Relaxed structures from a DFT study of an adlayer of RuCp on Ru/Si-terminated CsCl-type RuSi(110)

They can include metastable forms and reference structures, such as a clean host or a free molecule. Learned potentials proposed many of the starting structures, and made any amorphous part.

A slab (C35H35Ru63Si56), relaxed in rev-vdW-DF2 with the first 56 atoms held:
189
Lattice="14.3579 0 0 -4.786 11.8446 0 0 0 27.5" pbc="T T F"
Si 3.59 0 6
Si 10.768 0 6
Ru 1.196 0.846 6
Ru 8.375 0.846 6
Si 5.982 1.692 6
Si 13.161 1.692 6
Ru 3.59 2.538 6
Ru 10.768 2.538 6
Si 1.196 3.384 6
Si 8.375 3.384 6
Ru -1.196 4.23 6
Ru 5.982 4.23 6
Si 3.59 5.076 6
Si 10.768 5.076 6
Ru 1.196 5.922 6
Ru 8.375 5.922 6
Si -1.196 6.768 6
Si 5.982 6.768 6
Ru 3.59 7.614 6
Ru 10.768 7.614 6
Si 1.197 8.46 6
Si 8.375 8.46 6
Ru -1.196 9.306 6
Ru 5.982 9.306 6
Si -3.59 10.152 6
Si 3.59 10.152 6
Ru 1.197 10.999 6
Ru 8.375 10.999 6
Si 0 0 8.072
Si 7.179 0 8.072
Ru 4.786 0.846 8.072
Ru 11.965 0.846 8.072
Si 2.393 1.692 8.072
Si 9.572 1.692 8.072
Ru 0 2.538 8.072
Ru 7.179 2.538 8.072
Si 4.786 3.384 8.072
Si 11.965 3.384 8.072
Ru 2.393 4.23 8.072
Ru 9.572 4.23 8.072
Si 0 5.076 8.072
Si 7.179 5.076 8.072
Ru -2.393 5.922 8.072
Ru 4.786 5.922 8.072
Si 2.393 6.768 8.072
Si 9.572 6.768 8.072
Ru 0 7.614 8.072
Ru 7.179 7.614 8.072
Si -2.393 8.46 8.072
Si 4.786 8.46 8.072
Ru 2.393 9.306 8.072
Ru 9.572 9.306 8.072
Si 0 10.152 8.072
Si 7.179 10.152 8.072
Ru -2.393 10.999 8.072
Ru 4.786 10.999 8.072
Ru 10.769 2.559 10.049
Ru 1.164 5.887 10.045
Ru 10.722 7.6 10.033
Si 10.784 0.01 10.131
Ru 1.241 0.802 10.121
Ru 8.405 0.83 10.09
Ru 3.607 2.519 10.1
Si 1.201 3.353 10.11
Ru 5.937 4.249 10.126
Ru -1.239 4.264 10.099
Ru 8.345 5.895 10.065
Si 5.956 6.782 10.131
Ru 3.602 7.646 10.058
Si 8.348 8.451 10.118
Ru -1.179 9.297 10.072
Ru 6.007 9.359 10.078
Ru 1.225 10.968 10.092
Ru 8.411 11.029 10.095
Si 5.981 1.664 10.205
Si 13.151 1.706 10.157
Si 8.357 3.369 10.163
Si 3.558 5.123 10.223
Si 10.766 5.106 10.173
Si -1.214 6.812 10.233
Si 1.196 8.428 10.224
Si 3.588 10.14 10.243
Si -1.166 11.821 10.181
Si -3.548 10.104 10.251
Ru 0.01 2.567 12.044
Ru 7.134 7.592 12.05
Ru 4.791 0.801 12.146
Ru 11.906 0.878 12.066
Ru 7.173 2.545 12.114
Ru 2.346 4.218 12.119
Ru 9.578 4.222 12.07
Ru 11.902 6.002 12.148
Ru 9.501 9.248 12.12
Si 14.298 0.004 12.234
Si 2.428 1.715 12.216
Si 11.978 3.438 12.188
Si -0.039 5.082 12.228
Si 7.166 5.086 12.178
Ru 4.691 6.008 12.173
Ru 0.038 7.592 12.174
Ru 2.407 9.326 12.223
Si 7.199 10.155 12.23
Ru -2.332 10.897 12.198
Ru 4.81 11.003 12.181
Si 9.524 1.674 12.28
Si 4.731 3.349 12.298
Si 9.506 6.764 12.326
Si 4.721 8.478 12.413
Si 7.23 0.039 12.455
Si 0.033 10.13 12.464
Si -2.262 8.519 12.837
Si 2.491 6.9 12.918
Ru 3.85 4.669 14.244
Ru -4.231 10.661 14.242
Ru 8.578 0.805 14.338
H -0.265 1.705 14.278
Ru 1.161 5.463 14.25
Ru 10.446 7.719 14.296
Ru 1.396 10.975 14.392
H -1.78 5.34 14.547
H 6.04 7.655 14.47
Ru 3.977 9.815 14.461
H 8.938 3.756 14.582
H 6.711 4.078 14.596
H 4.992 2.049 14.697
H 11.207 2.293 14.69
C -0.044 0.863 14.938
H 8.151 5.863 14.919
H 3.633 0.403 15.043
H -1.245 9.591 14.974
C 5.411 8.272 15.114
H 7.544 11.703 15.072
C 10.279 2.074 15.214
C 9.078 2.848 15.163
C 4.848 2.997 15.21
C 5.79 4.083 15.172
C -0.878 5.37 15.153
H 10.661 4.902 15.303
H -0.561 7.57 15.314
H 2.097 1.184 15.35
C 8.97 6.375 15.418
H 3.549 7.02 15.355
C -0.445 10.175 15.427
C 8.586 11.726 15.377
C 1.217 0.576 15.512
H 6.724 10.031 15.529
C -0.433 11.602 15.521
H -0.486 3.213 15.633
C 10.299 5.88 15.601
C -0.21 6.574 15.554
C 4.116 7.907 15.623
C -0.198 4.256 15.712
C 5.788 9.515 15.706
C 8.115 2.242 16.02
C 5.293 5.13 15.977
C 8.908 7.683 15.966
H 8.024 8.309 15.985
C 10.051 0.977 16.081
C 3.775 3.375 16.071
C 0.712 9.683 16.09
H 5.782 6.079 16.167
H 0.999 8.647 16.183
C 5.485 0.15 16.285
H 7.139 2.638 16.265
H 2.922 2.758 16.334
C 11.046 6.861 16.323
C 9.271 10.854 16.28
C -3.712 11.267 16.344
H 10.796 0.246 16.368
C 0.921 4.763 16.429
C 0.905 6.194 16.362
C 4.031 4.713 16.508
C 10.197 7.975 16.538
C 8.716 1.085 16.585
H 5.741 1.157 16.588
C 3.736 8.882 16.569
C 4.743 9.885 16.611
C 1.413 10.811 16.626
H -2.303 6.752 16.701
H 8.811 10.053 16.846
H 1.607 6.851 16.869
H -2.919 10.81 16.932
H 1.599 4.163 17.024
H 10.475 8.845 17.117
H 3.415 5.308 17.176
H 2.844 8.849 17.183
H 8.255 0.455 17.335
H 4.753 10.727 17.289
H 2.292 10.776 17.251

A slab (C35H35Ru63Si56), relaxed in rev-vdW-DF2 with the first 56 atoms held:
189
Lattice="14.3579 0 0 -4.786 11.8446 0 0 0 27.5" pbc="T T F"
Si 3.59 0 6
Si 10.768 0 6
Ru 1.196 0.846 6
Ru 8.375 0.846 6
Si 5.982 1.692 6
Si 13.161 1.692 6
Ru 3.59 2.538 6
Ru 10.768 2.538 6
Si 1.196 3.384 6
Si 8.375 3.384 6
Ru -1.196 4.23 6
Ru 5.982 4.23 6
Si 3.59 5.076 6
Si 10.768 5.076 6
Ru 1.196 5.922 6
Ru 8.375 5.922 6
Si -1.196 6.768 6
Si 5.982 6.768 6
Ru 3.59 7.614 6
Ru 10.768 7.614 6
Si 1.197 8.46 6
Si 8.375 8.46 6
Ru -1.196 9.306 6
Ru 5.982 9.306 6
Si -3.59 10.152 6
Si 3.59 10.152 6
Ru 1.197 10.999 6
Ru 8.375 10.999 6
Si 0 0 8.072
Si 7.179 0 8.072
Ru 4.786 0.846 8.072
Ru 11.965 0.846 8.072
Si 2.393 1.692 8.072
Si 9.572 1.692 8.072
Ru 0 2.538 8.072
Ru 7.179 2.538 8.072
Si 4.786 3.384 8.072
Si 11.965 3.384 8.072
Ru 2.393 4.23 8.072
Ru 9.572 4.23 8.072
Si 0 5.076 8.072
Si 7.179 5.076 8.072
Ru -2.393 5.922 8.072
Ru 4.786 5.922 8.072
Si 2.393 6.768 8.072
Si 9.572 6.768 8.072
Ru 0 7.614 8.072
Ru 7.179 7.614 8.072
Si -2.393 8.46 8.072
Si 4.786 8.46 8.072
Ru 2.393 9.306 8.072
Ru 9.572 9.306 8.072
Si 0 10.152 8.072
Si 7.179 10.152 8.072
Ru -2.393 10.999 8.072
Ru 4.786 10.999 8.072
Ru 1.23 0.842 10.078
Ru 8.383 0.869 10.092
Ru 10.797 2.539 10.068
Ru 3.602 2.554 10.098
Ru -1.185 4.245 10.1
Ru 6.007 4.224 10.083
Ru 1.225 5.913 10.074
Ru 8.37 5.932 10.099
Ru 3.593 7.642 10.097
Ru 10.783 7.598 10.069
Ru -1.206 9.322 10.088
Ru 6.017 9.303 10.065
Ru 1.222 10.985 10.066
Ru 8.39 11.022 10.092
Si 5.977 1.685 10.183
Si 13.16 1.682 10.188
Si 1.18 3.366 10.194
Si 8.382 3.371 10.207
Si 3.59 5.066 10.194
Si 10.758 5.066 10.198
Si -1.19 6.767 10.175
Si 5.963 6.759 10.199
Si 1.179 8.45 10.173
Si 8.381 8.455 10.179
Si -3.602 10.139 10.19
Si 3.595 10.15 10.17
Si -1.194 11.837 10.176
Si 5.96 11.834 10.174
Ru 4.766 0.823 12.095
Ru 11.86 0.881 12.149
Ru -0.043 2.506 12.118
Ru 9.561 4.221 12.121
Ru 4.749 5.914 12.117
Ru -0.014 7.611 12.091
Ru 9.55 9.294 12.103
Ru 4.755 10.977 12.089
Ru 7.109 2.575 12.175
Ru 2.306 4.266 12.165
Ru 11.926 6.007 12.161
Ru 7.1 7.687 12.164
Ru 2.31 9.383 12.166
Ru -2.466 11.052 12.172
Si 7.268 0.169 12.263
Si 2.453 1.843 12.275
Si 4.553 3.333 12.305
Si 12.034 3.566 12.256
Si -0.22 5.022 12.322
Si 7.236 5.244 12.282
Si 9.319 6.715 12.273
Si 2.463 6.944 12.271
Si 4.524 8.404 12.343
Si -2.323 8.615 12.344
Si -0.259 10.082 12.288
Si 7.249 10.303 12.269
Si 9.314 11.795 12.318
Si 9.348 1.63 12.393
Ru 1.278 10.805 13.947
Ru 1.267 0.671 13.986
Ru 10.908 2.442 13.998
Ru 6.033 4.115 13.975
Ru 1.273 5.827 13.974
Ru 10.756 7.435 13.979
Ru 6.024 9.198 13.975
H 4.412 1.345 14.55
H -0.054 3.154 14.769
H -0.72 7.812 14.82
H 9.582 9.957 14.796
H 4.038 11.177 14.803
H 8.801 4.201 14.885
H 5.004 6.666 14.933
C 4.945 0.536 15.04
H 6.624 11.808 14.978
H 3.43 4.513 15.144
H 11.345 5.073 15.051
H 8.097 7.744 15.082
H 1.889 8.403 15.112
H -1.377 10.789 15.079
C 0.4 2.284 15.233
C 9.911 9.028 15.249
H 6.973 1.395 15.307
C 9.636 3.657 15.317
C 5.297 5.704 15.343
C 0.04 7.166 15.252
C 4.809 10.559 15.252
H 13.069 0.831 15.386
H 2.543 2.904 15.406
C 10.987 4.116 15.422
C 1.421 7.477 15.434
C 9.127 7.847 15.416
C 6.191 10.893 15.366
C -0.378 11.1 15.363
C 6.304 0.556 15.474
C 4.466 4.549 15.467
C -0.244 1.054 15.567
C 1.782 2.152 15.57
H -1.096 5.279 15.651
C -0.158 5.821 15.688
C -3.134 8.749 15.738
C 9.597 2.321 15.827
C 6.604 5.34 15.777
H 7.472 5.988 15.791
H 3.715 8.674 15.786
C 4.644 9.233 15.751
H -2.304 9.443 15.774
H 8.731 1.671 15.886
C 11.757 3.094 16.047
C 5.24 3.5 16.047
C 6.862 9.817 16.02
C 2.053 6.363 16.064
C 9.939 6.864 16.052
C 0.61 10.372 16.098
C 0.725 0.2 16.183
C 1.969 0.878 16.192
C 6.568 3.972 16.213
C 1.088 5.327 16.204
C 11.241 7.407 16.235
C 5.92 8.775 16.231
C 1.786 11.166 16.156
C 10.907 1.984 16.289
H 4.875 2.521 16.335
H 12.804 3.153 16.317
H 7.906 9.799 16.308
H 9.619 5.876 16.36
H 3.085 6.323 16.393
H 0.477 9.392 16.543
H 2.886 0.516 16.641
H -4.247 11.064 16.609
H 7.39 3.426 16.664
H 1.246 4.361 16.671
H -2.279 6.918 16.722
H 6.113 7.825 16.72
H 2.712 10.896 16.656
H 11.183 1.067 16.799

A slab (C35H35Ru63Si56), relaxed in rev-vdW-DF2 with the first 56 atoms held:
189
Lattice="14.3579 0 0 -4.786 11.8446 0 0 0 27.5" pbc="T T F"
Si 3.59 0 6
Si 10.768 0 6
Ru 1.196 0.846 6
Ru 8.375 0.846 6
Si 5.982 1.692 6
Si 13.161 1.692 6
Ru 3.59 2.538 6
Ru 10.768 2.538 6
Si 1.196 3.384 6
Si 8.375 3.384 6
Ru -1.196 4.23 6
Ru 5.982 4.23 6
Si 3.59 5.076 6
Si 10.768 5.076 6
Ru 1.196 5.922 6
Ru 8.375 5.922 6
Si -1.196 6.768 6
Si 5.982 6.768 6
Ru 3.59 7.614 6
Ru 10.768 7.614 6
Si 1.197 8.46 6
Si 8.375 8.46 6
Ru -1.196 9.306 6
Ru 5.982 9.306 6
Si -3.59 10.152 6
Si 3.59 10.152 6
Ru 1.197 10.999 6
Ru 8.375 10.999 6
Si 0 0 8.072
Si 7.179 0 8.072
Ru 4.786 0.846 8.072
Ru 11.965 0.846 8.072
Si 2.393 1.692 8.072
Si 9.572 1.692 8.072
Ru 0 2.538 8.072
Ru 7.179 2.538 8.072
Si 4.786 3.384 8.072
Si 11.965 3.384 8.072
Ru 2.393 4.23 8.072
Ru 9.572 4.23 8.072
Si 0 5.076 8.072
Si 7.179 5.076 8.072
Ru -2.393 5.922 8.072
Ru 4.786 5.922 8.072
Si 2.393 6.768 8.072
Si 9.572 6.768 8.072
Ru 0 7.614 8.072
Ru 7.179 7.614 8.072
Si -2.393 8.46 8.072
Si 4.786 8.46 8.072
Ru 2.393 9.306 8.072
Ru 9.572 9.306 8.072
Si 0 10.152 8.072
Si 7.179 10.152 8.072
Ru -2.393 10.999 8.072
Ru 4.786 10.999 8.072
Ru 1.232 0.843 10.074
Ru 8.38 0.862 10.1
Ru 10.791 2.53 10.071
Ru 3.601 2.57 10.098
Ru -1.198 4.25 10.088
Ru 6.025 4.231 10.065
Ru 1.231 5.915 10.064
Ru 8.396 5.953 10.094
Ru 3.604 7.643 10.093
Ru 10.81 7.616 10.076
Ru -1.175 9.328 10.097
Ru 6.018 9.311 10.069
Ru 1.231 10.999 10.083
Ru 8.394 11.017 10.1
Si 5.957 1.681 10.199
Si 13.164 1.686 10.175
Si 1.173 3.372 10.174
Si 8.379 3.375 10.18
Si 3.593 5.07 10.168
Si 10.751 5.06 10.194
Si -1.196 6.756 10.171
Si 5.956 6.756 10.176
Si 8.371 8.448 10.185
Si 1.185 8.451 10.181
Si -3.611 10.132 10.192
Si 3.593 10.136 10.207
Si -1.2 11.829 10.191
Si 5.968 11.834 10.201
Ru 4.733 0.825 12.116
Ru -0.026 2.525 12.092
Ru 9.535 4.211 12.107
Ru 4.743 5.892 12.089
Ru -0.033 7.58 12.093
Ru 9.517 9.263 12.116
Ru 4.762 10.98 12.123
Ru 11.917 0.919 12.16
Ru 7.085 2.6 12.166
Ru 2.298 4.298 12.163
Ru 11.883 5.97 12.17
Ru 7.062 7.648 12.154
Ru 2.303 9.333 12.175
Si 7.234 10.323 12.249
Ru -2.493 11.02 12.162
Si 7.22 0.157 12.266
Si 9.303 1.628 12.288
Si 2.447 1.856 12.261
Si 12.016 3.525 12.337
Si -0.279 4.99 12.304
Si 7.232 5.22 12.258
Si 9.293 6.706 12.334
Si 2.464 6.923 12.253
Si -2.347 8.595 12.27
Si -0.252 10.086 12.325
Si 9.339 11.777 12.334
Si 4.506 3.315 12.358
Si 4.539 8.388 12.397
Ru 1.269 5.718 13.948
Ru 1.269 0.74 13.975
Ru 10.741 2.356 13.981
Ru 6.02 4.115 13.975
Ru 10.824 7.428 13.988
Ru 6.111 9.19 13.996
Ru 1.249 10.875 13.974
H -0.369 8.113 14.555
H -0.734 2.704 14.828
H 9.612 4.886 14.829
H 4.047 6.113 14.799
H 9.463 9.892 14.759
H 4.999 1.585 14.923
H 4.031 10.994 14.87
H 6.638 6.723 14.972
C 0.16 7.299 15.042
H 6.585 11.823 15.047
H 8.102 2.687 15.108
H 1.871 3.323 15.097
H -1.386 5.718 15.09
C 4.814 5.489 15.248
C 9.944 9.039 15.227
H -1.351 11.274 15.158
C 5.298 0.627 15.337
C 0.034 2.068 15.258
C 9.932 3.949 15.274
H 2.191 8.148 15.303
H -2.282 9.705 15.339
C 4.854 10.436 15.305
C 1.414 2.395 15.429
C 9.134 2.776 15.437
C 6.197 5.813 15.363
C -0.384 6.022 15.368
H 8.29 7.552 15.446
C 6.212 10.872 15.415
C 1.52 7.312 15.472
C -3.023 8.941 15.538
C -0.313 11.314 15.473
C 9.333 7.801 15.594
H 13.28 0.17 15.679
C -0.147 0.723 15.703
C 4.639 4.164 15.747
C 6.61 0.27 15.763
H 7.475 0.922 15.764
H 3.705 3.613 15.782
C 11.245 3.65 15.75
H 12.085 4.331 15.783
C 4.79 9.101 15.814
H 3.913 8.467 15.87
C 6.86 4.733 16.019
C 6.96 9.838 16.049
C 2.062 1.289 16.055
C 9.94 1.778 16.056
C 0.602 5.289 16.099
C 0.468 10.271 16.055
C 1.109 0.244 16.207
C 11.25 2.303 16.234
C 5.91 3.699 16.231
C 1.783 6.076 16.154
C 10.335 6.977 16.201
C -2.796 7.684 16.179
C 1.795 10.75 16.209
H 7.903 4.71 16.31
C 6.091 8.743 16.287
H 0.109 9.292 16.349
H 8.005 9.883 16.33
H 9.612 0.79 16.357
H 3.098 1.26 16.374
H 0.463 4.309 16.543
H 10.179 5.998 16.644
H -1.863 7.351 16.616
H 12.085 1.8 16.711
H 6.096 2.749 16.723
H 2.708 5.801 16.651
H 2.622 10.211 16.659
H -3.506 11.126 16.678
H 6.347 7.822 16.8

A slab (C40H40Ru64Si56), relaxed in rev-vdW-DF2 with the first 56 atoms held:
200
Lattice="14.3579 0 0 -4.786 11.8446 0 0 0 27.5" pbc="T T F"
Si 3.59 0 6
Si 10.768 0 6
Ru 1.196 0.846 6
Ru 8.375 0.846 6
Si 5.982 1.692 6
Si 13.161 1.692 6
Ru 3.59 2.538 6
Ru 10.768 2.538 6
Si 1.196 3.384 6
Si 8.375 3.384 6
Ru -1.196 4.23 6
Ru 5.982 4.23 6
Si 3.59 5.076 6
Si 10.768 5.076 6
Ru 1.196 5.922 6
Ru 8.375 5.922 6
Si -1.196 6.768 6
Si 5.982 6.768 6
Ru 3.59 7.614 6
Ru 10.768 7.614 6
Si 1.197 8.46 6
Si 8.375 8.46 6
Ru -1.196 9.306 6
Ru 5.982 9.306 6
Si -3.59 10.152 6
Si 3.59 10.152 6
Ru 1.197 10.999 6
Ru 8.375 10.999 6
Si 0 0 8.072
Si 7.179 0 8.072
Ru 4.786 0.846 8.072
Ru 11.965 0.846 8.072
Si 2.393 1.692 8.072
Si 9.572 1.692 8.072
Ru 0 2.538 8.072
Ru 7.179 2.538 8.072
Si 4.786 3.384 8.072
Si 11.965 3.384 8.072
Ru 2.393 4.23 8.072
Ru 9.572 4.23 8.072
Si 0 5.076 8.072
Si 7.179 5.076 8.072
Ru -2.393 5.922 8.072
Ru 4.786 5.922 8.072
Si 2.393 6.768 8.072
Si 9.572 6.768 8.072
Ru 0 7.614 8.072
Ru 7.179 7.614 8.072
Si -2.393 8.46 8.072
Si 4.786 8.46 8.072
Ru 2.393 9.306 8.072
Ru 9.572 9.306 8.072
Si 0 10.152 8.072
Si 7.179 10.152 8.072
Ru -2.393 10.999 8.072
Ru 4.786 10.999 8.072
Ru 8.392 0.895 10.041
Ru 8.404 5.92 10.021
Ru -1.217 9.292 10.02
Ru 1.196 11.014 10.022
Ru 1.188 0.804 10.062
Ru 3.594 2.496 10.065
Ru 10.81 2.58 10.081
Si 1.227 3.392 10.125
Ru 5.993 4.168 10.127
Ru -1.137 4.251 10.068
Ru 1.21 5.976 10.093
Ru 10.792 7.601 10.119
Ru 3.576 7.652 10.103
Si 8.39 8.474 10.137
Ru 8.349 11.004 10.061
Si 10.733 0.001 10.201
Si 6 1.658 10.192
Si 13.141 1.674 10.178
Si 8.362 3.378 10.157
Si 3.619 5.078 10.184
Si 10.78 5.074 10.169
Si 6 6.717 10.213
Si -1.209 6.767 10.208
Si 1.146 8.504 10.21
Ru 5.96 9.311 10.165
Si -3.587 10.145 10.195
Si 3.524 10.219 10.223
Si -1.191 11.788 10.179
Ru 4.824 0.834 12.121
Ru 11.949 0.841 12.148
Si 2.361 1.644 12.073
Ru 0.01 2.507 12.075
Ru 2.401 4.224 12.062
Ru 9.454 4.187 12.112
Ru 11.946 5.846 12.13
Ru 4.814 5.909 12.145
Ru 7.289 7.535 12.111
Ru -0.088 7.651 12.143
Ru 9.523 9.33 12.092
Ru -2.368 10.955 12.128
Ru 7.232 2.438 12.247
Si 9.571 6.723 12.168
Si 2.361 6.766 12.211
Si 4.582 8.615 12.16
Ru 2.267 9.359 12.156
Ru 4.695 11.106 12.164
Si 11.776 3.285 12.306
Si 0.063 5.121 12.275
Si 7.063 10.088 12.348
Si 9.558 11.839 12.353
Si 4.824 3.439 12.485
Si 7.054 4.956 12.519
Si 9.657 1.787 12.615
Si -2.548 8.377 12.556
Si 2.177 11.732 12.771
Si -0.067 10.141 12.889
Ru 5.935 8.269 14.014
Ru -1.014 3.87 14.054
Ru 3.562 7.509 14.173
H 2.788 2.452 14.314
H 1.973 0.093 14.446
Ru 8.261 1.043 14.389
Ru 13.789 1.296 14.353
Ru 5.71 2.164 14.405
Ru 7.908 3.782 14.507
H 11.642 6.243 14.505
H 0.725 6.888 14.458
Ru -1.515 9.187 14.495
H 10.552 3.74 14.641
H 6.919 6.531 14.657
H 4.657 10.252 14.742
H 9.48 10.306 14.682
H -0.941 11.804 14.818
H 9.598 6.247 14.87
C 3.601 2.198 14.991
C 12.062 5.369 14.998
C 1.117 0.293 15.086
H 11.099 0.552 15.057
C 11.49 4.055 15.091
C 1.611 7.033 15.072
H 8.891 8.408 15.062
H 7.006 10.332 15.069
C 9.584 11.234 15.233
C 4.127 0.901 15.273
H 2.425 4.976 15.259
C 7.447 5.803 15.274
H 1.53 9.224 15.346
C 4.443 11.158 15.305
C 8.855 5.641 15.375
C 10.111 0.429 15.504
C 2.534 6.032 15.49
C 2.055 8.3 15.55
C 6.927 9.382 15.604
C -1.063 5.334 15.709
C 4.297 3.144 15.796
H 4.116 4.208 15.791
H -0.359 6.139 15.8
C 8.134 8.589 15.822
C 0.916 1.38 16.003
C 12.289 3.268 15.972
C 6.816 4.876 16.134
H 2.407 10.725 16.128
C 3.252 11.395 16.051
H 1.58 2.22 16.176
C 8.711 11.759 16.224
C 5.109 1.049 16.292
H 12.011 2.291 16.337
C -0.919 4.051 16.307
C 9.088 4.613 16.327
H 5.757 4.834 16.311
C 3.555 6.686 16.26
C 3.236 8.082 16.316
C 9.465 1.337 16.383
C -2.218 8.053 16.425
C -2.895 9.291 16.365
H 10.389 9.412 16.36
H -2.699 7.085 16.47
C -0.823 8.32 16.541
C -1.923 10.328 16.464
C 5.223 2.424 16.612
C -0.644 9.726 16.58
H 7.807 11.304 16.614
H -2.135 11.383 16.568
H 5.676 0.249 16.745
C 8.178 0.814 16.695
C -0.29 1.119 16.701
H 10.049 4.295 16.709
H -0.03 7.609 16.727
H 0.297 10.233 16.749
H 9.878 2.261 16.765
C 7.838 4.117 16.774
H 4.396 6.231 16.777
H -0.079 3.756 16.93
H 3.809 8.826 16.853
C 6.222 9.339 16.887
C 8.117 8.081 17.102
H 5.345 9.926 17.138
H 7.465 1.264 17.375
H 5.852 2.846 17.385
H 13.647 1.732 17.492
H 7.72 3.349 17.529
H 8.863 7.418 17.541
C 6.932 8.548 17.763
H 6.659 8.335 18.797

A slab (C40H40Ru64Si56, net moment 0.5 μB), relaxed in rev-vdW-DF2 with the first 56 atoms held:
200
Lattice="14.3579 0 0 -4.786 11.8446 0 0 0 27.5" pbc="T T F"
Si 3.59 0 6
Si 10.768 0 6
Ru 1.196 0.846 6
Ru 8.375 0.846 6
Si 5.982 1.692 6
Si 13.161 1.692 6
Ru 3.59 2.538 6
Ru 10.768 2.538 6
Si 1.196 3.384 6
Si 8.375 3.384 6
Ru -1.196 4.23 6
Ru 5.982 4.23 6
Si 3.59 5.076 6
Si 10.768 5.076 6
Ru 1.196 5.922 6
Ru 8.375 5.922 6
Si -1.196 6.768 6
Si 5.982 6.768 6
Ru 3.59 7.614 6
Ru 10.768 7.614 6
Si 1.197 8.46 6
Si 8.375 8.46 6
Ru -1.196 9.306 6
Ru 5.982 9.306 6
Si -3.59 10.152 6
Si 3.59 10.152 6
Ru 1.197 10.999 6
Ru 8.375 10.999 6
Si 0 0 8.072
Si 7.179 0 8.072
Ru 4.786 0.846 8.072
Ru 11.965 0.846 8.072
Si 2.393 1.692 8.072
Si 9.572 1.692 8.072
Ru 0 2.538 8.072
Ru 7.179 2.538 8.072
Si 4.786 3.384 8.072
Si 11.965 3.384 8.072
Ru 2.393 4.23 8.072
Ru 9.572 4.23 8.072
Si 0 5.076 8.072
Si 7.179 5.076 8.072
Ru -2.393 5.922 8.072
Ru 4.786 5.922 8.072
Si 2.393 6.768 8.072
Si 9.572 6.768 8.072
Ru 0 7.614 8.072
Ru 7.179 7.614 8.072
Si -2.393 8.46 8.072
Si 4.786 8.46 8.072
Ru 2.393 9.306 8.072
Ru 9.572 9.306 8.072
Si 0 10.152 8.072
Si 7.179 10.152 8.072
Ru -2.393 10.999 8.072
Ru 4.786 10.999 8.072
Ru 8.389 5.928 10.044
Ru -1.217 9.288 10.022
Ru 1.202 11.022 10.021
Ru 1.191 0.81 10.071
Ru 8.413 0.904 10.073
Ru 3.598 2.501 10.058
Ru 10.82 2.586 10.079
Si 1.223 3.386 10.114
Si 8.366 3.38 10.142
Ru 6.016 4.194 10.112
Ru -1.129 4.269 10.066
Ru 1.239 5.986 10.096
Ru 10.782 7.591 10.111
Ru 3.586 7.684 10.088
Ru 5.992 9.311 10.13
Ru 8.363 10.999 10.086
Si 5.991 1.662 10.184
Si 13.157 1.688 10.169
Si 3.589 5.05 10.165
Si 10.775 5.073 10.158
Si 5.969 6.725 10.193
Si -1.211 6.774 10.206
Si 8.369 8.45 10.185
Si 1.149 8.51 10.223
Si -3.593 10.133 10.192
Si 3.526 10.213 10.247
Si -1.191 11.782 10.185
Si 5.948 11.833 10.189
Ru 4.818 0.834 12.116
Ru 11.972 0.878 12.115
Si 2.359 1.667 12.111
Ru 0.014 2.531 12.086
Ru 2.377 4.191 12.069
Ru 9.45 4.183 12.105
Ru 11.921 5.842 12.122
Ru 4.723 5.871 12.094
Ru 7.18 7.542 12.139
Ru -0.074 7.632 12.144
Ru 9.552 9.304 12.118
Ru -2.38 10.954 12.12
Ru 4.763 11.024 12.149
Ru 7.198 2.45 12.218
Si 0.056 5.126 12.244
Si 9.533 6.739 12.153
Si 4.606 8.488 12.159
Ru 2.261 9.368 12.174
Si 2.343 6.777 12.297
Si 7.198 10.231 12.282
Si 0.036 0.013 12.379
Si 9.588 1.69 12.405
Si 11.715 3.297 12.356
Si 7.022 5.028 12.386
Si 4.798 3.41 12.528
Si -2.461 8.421 12.541
Si 2.229 11.766 12.738
Si -0.057 10.156 12.922
Ru 6.1 8.922 13.934
Ru -1.014 3.894 14.034
Ru 3.69 7.595 14.163
Ru 8.309 1.132 14.342
Ru 13.804 1.343 14.344
H 11.621 6.411 14.253
H 3.228 0.566 14.356
Ru 5.753 2.142 14.418
Ru 7.843 3.891 14.392
H 7.383 6.831 14.423
Ru -1.474 9.191 14.537
H 11.034 0.08 14.603
H -3.107 11.392 14.602
H 1.517 5.695 14.664
C -2.211 5.598 14.758
H 8.862 10.307 14.834
H 2.976 3.198 14.935
C 3.86 1.145 15.011
H 10.627 3.969 14.959
H -0.221 6.503 14.995
H 4.161 10.188 14.956
C 7.634 6.005 15.084
H 9.845 6.09 15.142
C 10.153 0.231 15.221
C 11.597 4.367 15.245
C 2.201 6.354 15.189
C -3.919 11.842 15.173
C 3.727 2.524 15.346
C -0.878 5.686 15.251
H 1.146 8.342 15.283
C 9.161 11.222 15.338
H 6.849 10.168 15.436
C 4.263 11.179 15.4
H 3.903 4.976 15.455
C 8.933 5.606 15.465
C 2.009 7.736 15.542
H 5.628 5.264 15.612
C 3.493 5.958 15.636
H 0.531 11.44 15.637
C 4.965 0.613 15.735
C 6.689 5.169 15.732
H 8.752 8.282 15.702
C 0.891 1.17 15.995
C 9.907 1.394 15.987
H 1.718 1.855 16.134
H 10.571 2.243 16.057
C -0.647 4.585 16.138
C 6.744 9.255 16.062
C 12.519 3.8 16.165
C 13.189 0.159 16.253
C 4.722 2.829 16.32
C 4.101 7.067 16.299
C 3.171 8.158 16.255
C -2.877 9.373 16.34
H 10.427 9.608 16.291
C 3.343 11.794 16.292
C 8.804 4.528 16.386
H 11.435 7.15 16.429
C -2.343 8.066 16.425
C 7.94 8.489 16.394
C -1.798 10.306 16.484
C 8.647 1.236 16.632
C 5.476 1.647 16.578
C 7.417 4.268 16.569
C -0.938 8.181 16.607
H -1.895 11.379 16.572
H 7.408 11.785 16.627
C -0.355 1.245 16.668
H 0.273 4.391 16.688
H 3.326 9.131 16.705
C -0.601 9.557 16.659
H 2.422 11.351 16.659
H 12.318 2.931 16.773
H 4.841 3.776 16.836
H 5.078 7.1 16.774
H -0.242 7.375 16.799
H 9.611 4.019 16.903
H 0.39 9.939 16.884
H 6.258 1.541 17.318
H 8.218 1.939 17.334
H 6.999 3.555 17.267
C 6.01 9.386 17.308
H -0.602 1.978 17.429
H 5.111 9.978 17.454
C 7.862 8.094 17.71
H 8.586 7.472 18.238
C 6.664 8.66 18.282
H 6.343 8.544 19.316
